Relaxed structures from a DFT study of HfBr3 (P63/mcm)

They can include metastable forms and reference structures, such as a clean host or a free molecule. Learned potentials proposed many of the starting structures, and made any amorphous part.

A crystal (HfBr3), relaxed in rev-vdW-DF2:
{"group": "P6_3/mcm", "cell": {"a": 6.778, "c": 6.104}, "sites": [["Br", "6g", 0, 0.3248, 0.25], ["Hf", "2b", 0, 0, 0]]}

A crystal (HfBr3), relaxed in rev-vdW-DF2:
{"group": "P-1", "cell": {"a": 6.408, "b": 6.425, "c": 7.44, "alpha": 89.64, "beta": 64.7, "gamma": 61.99}, "sites": [["Br", "2i", 0.0054, 0.573, 0.2307], ["Br", "2i", 0.345, 0.9203, 0.2332], ["Br", "2i", 0.3473, 0.7475, 0.7253], ["Hf", "2i", 0.1396, 0.1397, 0.9995]]}
